Relaxed structures from a DFT study of the ligand transfer F* + AlCl(CH3)2 → Cl* + AlF(CH3)2, which hands Cl to a top Si atom (originally bonded to 3 O and 1 F) on amorphous SiO2 with 4.1 F per nm²

They can include metastable forms and reference structures, such as a clean host or a free molecule. Learned potentials proposed many of the starting structures, and made any amorphous part.

A slab (AlC2ClF6H12O54Si29), relaxed in r2SCAN+rVV10 with the first 43 atoms held:
105
Lattice="12.0481 0 0 -0.1842 12.0409 0 0 0 27.5" pbc="T T F"
H 6.495 8.504 6
H 1.397 2.37 6.221
H 5.891 4.253 6.189
H 11.44 11.547 6.235
O 0.269 11.591 6.618
O 0.771 2.226 6.933
O 8.161 3.645 7.092
H 10.633 4.226 7.212
Si 6.606 3.958 7.436
Si 6.571 8.685 7.449
Si 0.771 0.764 7.654
O 7.192 10.182 7.743
H 2.94 4.14 7.884
Si 9.444 3.98 8.027
O 5.941 2.668 8.148
O 7.549 7.546 8.092
O 5.076 8.57 8.086
O 2.237 0.405 8.21
O 6.488 5.182 8.481
O 9.145 0.083 8.704
O 11.695 0.874 8.784
O 9.067 5.368 8.81
O 3.884 10.753 8.875
O 9.703 2.679 8.951
Si 7.654 6.183 8.968
Si 7.948 10.878 9
Si 3.326 0.06 9.347
Si 10.2 1.178 9.301
Si 2.994 4.342 9.335
Si 4.285 9.267 9.312
Si 5.335 2.545 9.649
O 8.806 9.659 9.647
O 4.435 1.199 9.654
O 2.707 5.875 9.705
O 2.968 8.441 9.835
O 4.384 3.811 9.963
O 1.833 3.47 10.075
O 6.863 11.426 10.101
O 7.36 6.45 10.524
O 5.329 9.28 10.562
Si 2.962 7.071 10.73
O 2.308 11.819 10.685
O 6.532 2.605 10.753
O 10.295 1.096 10.918
Si 9.236 9.62 11.228
O 11.576 3.335 11.364
O 4.439 6.927 11.372
Si 1.141 3.295 11.515
O 8.933 3.234 11.632
O 9.222 8.063 11.609
O 10.679 10.249 11.603
Si 7.014 11.51 11.711
Si 10.333 2.44 11.845
O 1.734 7.098 11.782
Si 7.983 7.059 11.888
Si 5.264 8.242 11.857
Si 7.546 2.478 11.971
O 7.838 0.889 12.126
O 1.614 1.888 12.134
O 8.089 10.371 12.109
Si 2.106 0.349 12.159
O 1.526 4.546 12.467
O 6.703 7.858 12.48
O 5.607 11.352 12.483
O 11.423 6.127 12.637
O 0.691 11.505 12.74
Si 0.996 6.042 12.765
O 8.691 6.008 12.893
O 4.366 8.858 13.043
Si 11.346 10.734 13.011
O 3.426 0.314 13.099
O 10.456 2.068 13.404
O 7.02 2.949 13.423
Si 10.137 6.083 13.633
Si 4.662 11.879 13.706
O 11.668 9.42 13.911
O 10.249 11.58 13.855
O 1.397 6.43 14.275
Cl 4.532 5.545 14.414
O 5.669 0.982 14.492
Si 9.956 0.957 14.464
F 10.239 4.762 14.485
O 10.213 7.34 14.646
Si 4.23 9.125 14.619
Si 6.978 1.91 14.674
O 8.37 1.074 14.797
O 4.354 10.72 14.791
O 2.8 8.591 15.143
Si 11.122 8.565 15.166
H 1.808 3.603 15.42
Si 1.744 7.437 15.458
F 5.37 8.459 15.464
F 10.719 1.196 15.814
H 3.107 2.506 15.852
F 6.775 2.737 15.991
O 0.366 8.055 16.011
F 10.246 9.446 16.118
C 2.571 3.405 16.179
Al 3.818 4.886 16.347
F 2.393 6.503 16.604
H 2.062 3.15 17.111
H 5.34 6.379 17.741
C 4.941 5.367 17.849
H 5.799 4.692 17.916
H 4.413 5.313 18.804

A slab (AlC2ClF6H12O54Si29), relaxed in r2SCAN+rVV10 with the first 43 atoms held:
105
Lattice="12.0481 0 0 -0.1842 12.0409 0 0 0 27.5" pbc="T T F"
H 6.495 8.504 6
H 1.397 2.37 6.221
H 5.891 4.253 6.189
H 11.44 11.547 6.235
O 0.269 11.591 6.618
O 0.771 2.226 6.933
O 8.161 3.645 7.092
H 10.633 4.226 7.212
Si 6.606 3.958 7.436
Si 6.571 8.685 7.449
Si 0.771 0.764 7.654
O 7.192 10.182 7.743
H 2.94 4.14 7.884
Si 9.444 3.98 8.027
O 5.941 2.668 8.148
O 7.549 7.546 8.092
O 5.076 8.57 8.086
O 2.237 0.405 8.21
O 6.488 5.182 8.481
O 9.145 0.083 8.704
O 11.695 0.874 8.784
O 9.067 5.368 8.81
O 3.884 10.753 8.875
O 9.703 2.679 8.951
Si 7.654 6.183 8.968
Si 7.948 10.878 9
Si 3.326 0.06 9.347
Si 10.2 1.178 9.301
Si 2.994 4.342 9.335
Si 4.285 9.267 9.312
Si 5.335 2.545 9.649
O 8.806 9.659 9.647
O 4.435 1.199 9.654
O 2.707 5.875 9.705
O 2.968 8.441 9.835
O 4.384 3.811 9.963
O 1.833 3.47 10.075
O 6.863 11.426 10.101
O 7.36 6.45 10.524
O 5.329 9.28 10.562
Si 2.962 7.071 10.73
O 2.308 11.819 10.685
O 6.532 2.605 10.753
O 10.302 1.101 10.918
Si 9.239 9.621 11.227
O 11.584 3.342 11.378
O 4.432 6.925 11.389
Si 1.15 3.3 11.522
O 8.938 3.235 11.63
O 9.223 8.064 11.608
O 10.681 10.252 11.596
Si 7.016 11.509 11.712
Si 10.341 2.443 11.849
O 1.723 7.106 11.769
Si 7.984 7.06 11.887
Si 5.261 8.247 11.859
Si 7.552 2.476 11.967
O 7.841 0.888 12.123
O 1.624 1.89 12.131
O 8.091 10.37 12.108
Si 2.11 0.351 12.16
O 1.55 4.563 12.45
O 6.699 7.854 12.483
O 5.612 11.346 12.487
O 11.433 6.125 12.676
O 0.695 11.504 12.736
Si 1.006 6.049 12.771
O 8.691 6.01 12.894
O 4.355 8.85 13.048
Si 11.349 10.736 13.006
O 3.433 0.304 13.097
O 10.457 2.07 13.408
O 7.026 2.947 13.42
Si 10.131 6.082 13.651
Si 4.669 11.883 13.709
O 10.253 11.582 13.849
O 11.665 9.417 13.9
H 4.083 5.956 14.126
H 4.942 4.449 14.248
O 1.472 6.457 14.257
O 5.678 0.986 14.488
Si 9.967 0.957 14.468
F 10.209 4.766 14.506
Si 4.232 9.134 14.625
Si 6.99 1.908 14.675
O 10.193 7.351 14.651
O 8.378 1.068 14.794
C 4.625 5.318 14.833
O 4.374 10.722 14.799
H 5.531 5.848 15.137
O 2.818 8.593 15.178
Si 11.114 8.572 15.159
F 5.379 8.428 15.431
Si 1.745 7.444 15.474
F 10.725 1.186 15.819
Cl 1.937 3.417 15.784
F 6.791 2.741 15.987
O 0.356 8.052 15.998
F 10.248 9.463 16.111
Al 3.552 4.703 16.35
F 2.367 6.509 16.629
C 4.183 4.585 18.174
H 4.862 3.736 18.293
H 4.739 5.479 18.471
H 3.367 4.445 18.887

A slab (AlC2ClF6H12O54Si29), relaxed in r2SCAN+rVV10 with the first 43 atoms held:
105
Lattice="12.0481 0 0 -0.1842 12.0409 0 0 0 27.5" pbc="T T F"
H 6.495 8.504 6
H 1.397 2.37 6.221
H 5.891 4.253 6.189
H 11.44 11.547 6.235
O 0.269 11.591 6.618
O 0.771 2.226 6.933
O 8.161 3.645 7.092
H 10.633 4.226 7.212
Si 6.606 3.958 7.436
Si 6.571 8.685 7.449
Si 0.771 0.764 7.654
O 7.192 10.182 7.743
H 2.94 4.14 7.884
Si 9.444 3.98 8.027
O 5.941 2.668 8.148
O 7.549 7.546 8.092
O 5.076 8.57 8.086
O 2.237 0.405 8.21
O 6.488 5.182 8.481
O 9.145 0.083 8.704
O 11.695 0.874 8.784
O 9.067 5.368 8.81
O 3.884 10.753 8.875
O 9.703 2.679 8.951
Si 7.654 6.183 8.968
Si 7.948 10.878 9
Si 3.326 0.06 9.347
Si 10.2 1.178 9.301
Si 2.994 4.342 9.335
Si 4.285 9.267 9.312
Si 5.335 2.545 9.649
O 8.806 9.659 9.647
O 4.435 1.199 9.654
O 2.707 5.875 9.705
O 2.968 8.441 9.835
O 4.384 3.811 9.963
O 1.833 3.47 10.075
O 6.863 11.426 10.101
O 7.36 6.45 10.524
O 5.329 9.28 10.562
Si 2.962 7.071 10.73
O 2.308 11.819 10.685
O 6.532 2.605 10.753
O 10.296 1.097 10.918
Si 9.235 9.62 11.229
O 11.576 3.336 11.364
O 4.438 6.927 11.373
Si 1.14 3.295 11.515
O 8.933 3.235 11.633
O 9.221 8.063 11.609
O 10.678 10.249 11.602
Si 7.014 11.51 11.711
Si 10.334 2.441 11.845
O 1.735 7.098 11.784
Si 7.982 7.058 11.888
Si 5.263 8.242 11.856
Si 7.546 2.478 11.971
O 7.838 0.888 12.127
O 1.613 1.888 12.134
O 8.089 10.371 12.109
Si 2.106 0.349 12.158
O 1.526 4.546 12.469
O 6.703 7.858 12.481
O 5.606 11.353 12.482
O 11.423 6.128 12.635
O 0.69 11.505 12.738
Si 0.995 6.042 12.767
O 8.691 6.007 12.894
O 4.365 8.858 13.041
Si 11.346 10.734 13.01
O 3.427 0.315 13.098
O 10.458 2.069 13.404
O 7.02 2.948 13.423
Si 10.138 6.082 13.632
Si 4.662 11.88 13.706
O 11.667 9.42 13.91
O 10.249 11.581 13.854
O 1.393 6.43 14.278
Cl 4.533 5.545 14.434
O 5.671 0.981 14.493
Si 9.958 0.958 14.465
F 10.24 4.761 14.483
O 10.214 7.339 14.646
Si 4.228 9.126 14.617
Si 6.978 1.911 14.675
O 8.372 1.076 14.798
O 4.352 10.721 14.79
O 2.798 8.592 15.14
Si 11.121 8.566 15.165
H 1.883 3.552 15.419
Si 1.741 7.439 15.459
F 5.367 8.461 15.463
F 10.723 1.196 15.813
H 3.14 2.494 16.039
F 6.775 2.737 15.992
O 0.364 8.059 16.012
F 10.243 9.447 16.115
C 2.587 3.418 16.245
Al 3.826 4.907 16.379
F 2.388 6.511 16.61
H 2.009 3.245 17.156
H 5.375 6.411 17.73
C 4.949 5.414 17.87
H 5.789 4.72 17.97
H 4.411 5.408 18.821

A slab (ClF5H6O54Si29), relaxed in r2SCAN+rVV10 with the first 43 atoms held:
95
Lattice="12.0481 0 0 -0.1842 12.0409 0 0 0 27.5" pbc="T T F"
H 6.495 8.504 6
H 1.397 2.37 6.221
H 5.891 4.253 6.189
H 11.44 11.547 6.235
O 0.269 11.591 6.618
O 0.771 2.226 6.933
O 8.161 3.645 7.092
H 10.633 4.226 7.212
Si 6.606 3.958 7.436
Si 6.571 8.685 7.449
Si 0.771 0.764 7.654
O 7.192 10.182 7.743
H 2.94 4.14 7.884
Si 9.444 3.98 8.027
O 5.941 2.668 8.148
O 7.549 7.546 8.092
O 5.076 8.57 8.086
O 2.237 0.405 8.21
O 6.488 5.182 8.481
O 9.145 0.083 8.704
O 11.695 0.874 8.784
O 9.067 5.368 8.81
O 3.884 10.753 8.875
O 9.703 2.679 8.951
Si 7.654 6.183 8.968
Si 7.948 10.878 9
Si 3.326 0.06 9.347
Si 10.2 1.178 9.301
Si 2.994 4.342 9.335
Si 4.285 9.267 9.312
Si 5.335 2.545 9.649
O 8.806 9.659 9.647
O 4.435 1.199 9.654
O 2.707 5.875 9.705
O 2.968 8.441 9.835
O 4.384 3.811 9.963
O 1.833 3.47 10.075
O 6.863 11.426 10.101
O 7.36 6.45 10.524
O 5.329 9.28 10.562
Si 2.962 7.071 10.73
O 2.308 11.819 10.685
O 6.532 2.605 10.753
O 10.303 1.105 10.918
Si 9.239 9.623 11.225
O 11.588 3.342 11.381
O 4.44 6.92 11.378
Si 1.154 3.3 11.525
O 8.936 3.236 11.631
O 9.224 8.067 11.609
O 10.679 10.266 11.572
Si 7.018 11.509 11.711
Si 10.34 2.447 11.848
O 1.749 7.088 11.801
Si 7.989 7.059 11.885
Si 5.261 8.245 11.854
Si 7.55 2.476 11.969
O 7.843 0.888 12.121
O 1.64 1.893 12.138
O 8.091 10.369 12.108
Si 2.114 0.346 12.161
O 1.554 4.544 12.48
O 6.698 7.846 12.484
O 5.611 11.349 12.479
O 11.466 6.135 12.734
O 0.688 11.514 12.73
Si 1.042 6.043 12.828
O 8.707 5.996 12.872
O 4.341 8.858 13.022
Si 11.344 10.739 12.987
O 3.429 0.285 13.11
O 10.457 2.078 13.409
O 7.018 2.944 13.421
Si 10.129 6.095 13.661
Si 4.674 11.866 13.712
O 10.247 11.586 13.829
O 11.646 9.414 13.866
O 1.536 6.399 14.318
O 5.675 0.978 14.489
Si 9.961 0.954 14.457
F 10.199 4.789 14.535
O 10.131 7.383 14.633
Si 4.171 9.12 14.601
Si 6.986 1.902 14.676
O 8.375 1.062 14.786
O 4.399 10.7 14.8
Si 11.088 8.584 15.133
O 2.714 8.654 15.088
F 5.26 8.324 15.406
Si 1.749 7.436 15.536
F 10.727 1.179 15.807
F 6.804 2.726 15.992
O 0.309 8.034 15.959
F 10.237 9.503 16.074
Cl 2.554 6.458 17.098
